Relaxed surfaces of TiO2 (P42/mnm)

Miller indices refer to the conventional cell with roughly a = 4.6 Å, c = 3.0 Å. A slab's termination, or an adsorbate's site, needn't be the most stable one. Unless it was free, the lattice is the bulk crystal's, which may come from another functional.

A (100) slab with H2O added as an adsorbate (2 H, 33 O and 16 Ti atoms), relaxed in r2SCAN+U with the first 16 atoms held:
51
Lattice="5.9336 4.5967 0 -5.9336 4.5967 0 0 0 23.3897" pbc="T T F"
O -0.007 2.983 6.049
O 2.96 2.982 6.049
O -2.973 2.992 6.053
O -0.006 7.576 6.05
Ti -1.491 2.484 7.018
Ti 1.477 2.481 7.017
Ti -1.49 7.077 7.019
Ti 1.478 7.079 7.02
O -0.005 1.283 7.801
O -2.972 5.88 7.801
O -0.007 5.879 7.802
O 2.961 5.88 7.797
O -4.458 3.672 8.415
O -1.49 3.673 8.414
O 1.477 3.674 8.412
O 4.443 3.673 8.412
Ti 0 4.738 9.247
Ti -0.001 0.144 9.265
Ti -2.987 4.734 9.27
Ti 2.962 4.733 9.269
O -1.49 5.55 10.141
O 1.479 5.547 10.149
O -4.461 5.559 10.138
O 4.444 5.561 10.146
O 2.972 3.248 10.722
O -2.99 3.263 10.738
O -0.008 3.269 10.729
O 0.003 7.853 10.758
Ti -1.525 2.481 11.546
Ti 1.502 2.501 11.603
Ti -1.425 6.951 11.62
Ti 1.406 6.944 11.712
O -2.979 5.973 12.449
O -0.007 1.393 12.451
O -0.014 5.971 12.466
O 2.971 5.992 12.464
O -1.52 3.605 13.075
O 1.528 3.622 13.07
O 4.43 3.595 13.075
O -4.464 3.587 13.158
Ti -0.08 0.129 13.723
Ti -2.892 4.756 13.782
Ti 2.945 4.814 13.859
Ti 0.008 4.471 14.251
O -1.556 5.328 14.844
O 4.476 5.328 14.803
O -4.487 5.29 14.892
O 1.524 5.334 14.866
H 1.281 1.555 15.326
H -0.709 2.424 15.423
O 0.052 3.031 15.387

A (100) slab with H2O added as an adsorbate (2 H, 33 O and 16 Ti atoms), relaxed in r2SCAN+U with the first 16 atoms held:
51
Lattice="5.9336 4.5967 0 -5.9336 4.5967 0 0 0 23.3897" pbc="T T F"
O -0.007 2.983 6.049
O 2.96 2.982 6.049
O -2.973 2.992 6.053
O -0.006 7.576 6.05
Ti -1.491 2.484 7.018
Ti 1.477 2.481 7.017
Ti -1.49 7.077 7.019
Ti 1.478 7.079 7.02
O -0.005 1.283 7.801
O -2.972 5.88 7.801
O -0.007 5.879 7.802
O 2.961 5.88 7.797
O -4.458 3.672 8.415
O -1.49 3.673 8.414
O 1.477 3.674 8.412
O 4.443 3.673 8.412
Ti -0.006 0.147 9.263
Ti -2.981 4.737 9.266
Ti -0.006 4.738 9.251
Ti 2.968 4.736 9.264
O -4.46 5.553 10.143
O 4.446 5.553 10.142
O -1.491 5.538 10.153
O 1.478 5.539 10.151
O -2.997 3.243 10.731
O 2.984 3.244 10.731
O -0.006 3.264 10.728
O -0.007 7.831 10.754
Ti -1.505 2.484 11.598
Ti 1.493 2.485 11.599
Ti -1.458 6.983 11.646
Ti 1.445 6.983 11.646
O -0.007 1.397 12.453
O -0.006 5.945 12.502
O -2.987 5.977 12.455
O 2.974 5.976 12.455
O -4.457 3.58 13.097
O -1.536 3.613 13.066
O 1.522 3.612 13.066
O 4.443 3.58 13.099
Ti -0.008 0.169 13.788
Ti -2.985 4.799 13.839
Ti 2.97 4.799 13.839
Ti -0.008 4.7 14.027
O -4.483 5.343 14.806
O -1.527 5.339 14.831
O 1.513 5.338 14.831
O 4.469 5.348 14.805
H -0.77 2.433 15.329
H 0.753 2.433 15.328
O -0.008 3.046 15.383

A (100) slab with NH3 added as an adsorbate (3 H, 1 N, 32 O and 16 Ti atoms), relaxed in r2SCAN+U with the first 16 atoms held:
52
Lattice="5.9336 4.5967 0 -5.9336 4.5967 0 0 0 23.3897" pbc="T T F"
O -0.007 2.983 6.049
O 2.96 2.982 6.049
O -2.973 2.992 6.053
O -0.006 7.576 6.05
Ti -1.491 2.484 7.018
Ti 1.477 2.481 7.017
Ti -1.49 7.077 7.019
Ti 1.478 7.079 7.02
O -0.005 1.283 7.801
O -2.972 5.88 7.801
O -0.007 5.879 7.802
O 2.961 5.88 7.797
O -4.458 3.672 8.415
O -1.49 3.673 8.414
O 1.477 3.674 8.412
O 4.443 3.673 8.412
Ti -0.006 0.148 9.264
Ti -2.98 4.738 9.266
Ti -0.005 4.739 9.25
Ti 2.968 4.737 9.264
O -1.492 5.539 10.148
O 1.479 5.54 10.146
O -4.461 5.552 10.149
O 4.447 5.552 10.147
O -2.985 3.244 10.734
O 2.971 3.245 10.734
O -0.007 3.263 10.739
O -0.007 7.833 10.74
Ti -1.503 2.478 11.608
Ti 1.491 2.479 11.607
Ti -1.456 6.99 11.639
Ti 1.445 6.991 11.639
O -0.007 1.398 12.475
O -2.989 5.973 12.455
O -0.006 5.952 12.481
O 2.974 5.974 12.455
O -4.457 3.579 13.08
O -1.524 3.604 13.091
O 1.511 3.602 13.092
O 4.445 3.579 13.081
Ti -0.008 0.163 13.81
Ti -2.979 4.794 13.835
Ti 2.965 4.793 13.835
Ti -0.008 4.712 14.019
O -4.473 5.282 14.831
O 4.458 5.286 14.829
O -1.529 5.362 14.832
O 1.516 5.361 14.831
H -0.814 2.522 15.554
H 0.801 2.521 15.55
N -0.006 3.144 15.589
H -0.003 3.614 16.487

A (100) slab (32 O and 16 Ti atoms), relaxed in r2SCAN+U with the first 16 atoms held:
48
Lattice="5.9336 4.5967 0 -5.9336 4.5967 0 0 0 23.3897" pbc="T T F"
O -0.007 2.983 6.049
O 2.96 2.982 6.049
O -2.973 2.992 6.053
O -0.006 7.576 6.05
Ti -1.491 2.484 7.018
Ti 1.477 2.481 7.017
Ti -1.49 7.077 7.019
Ti 1.478 7.079 7.02
O -0.005 1.283 7.801
O -2.972 5.88 7.801
O -0.007 5.879 7.802
O 2.961 5.88 7.797
O -4.458 3.672 8.415
O -1.49 3.673 8.414
O 1.477 3.674 8.412
O 4.443 3.673 8.412
Ti -0.006 0.144 9.26
Ti -2.973 4.74 9.263
Ti -0.006 4.739 9.261
Ti 2.961 4.739 9.26
O -4.457 5.542 10.148
O -1.49 5.544 10.15
O 1.478 5.544 10.147
O 4.443 5.543 10.148
O -2.973 3.245 10.736
O -0.007 3.244 10.735
O 2.961 3.245 10.735
O -0.007 7.842 10.737
Ti -1.49 2.442 11.624
Ti 1.477 2.442 11.625
Ti -1.49 7.038 11.622
Ti 1.477 7.038 11.623
O -0.006 1.375 12.472
O -2.975 5.972 12.473
O -0.006 5.972 12.471
O 2.96 5.972 12.473
O -4.456 3.584 13.082
O -1.49 3.584 13.082
O 1.477 3.584 13.081
O 4.443 3.583 13.084
Ti -0.007 0.183 13.866
Ti -2.974 4.781 13.867
Ti -0.007 4.781 13.867
Ti 2.961 4.781 13.867
O -4.457 5.283 14.835
O -1.49 5.284 14.835
O 1.476 5.282 14.836
O 4.443 5.285 14.834
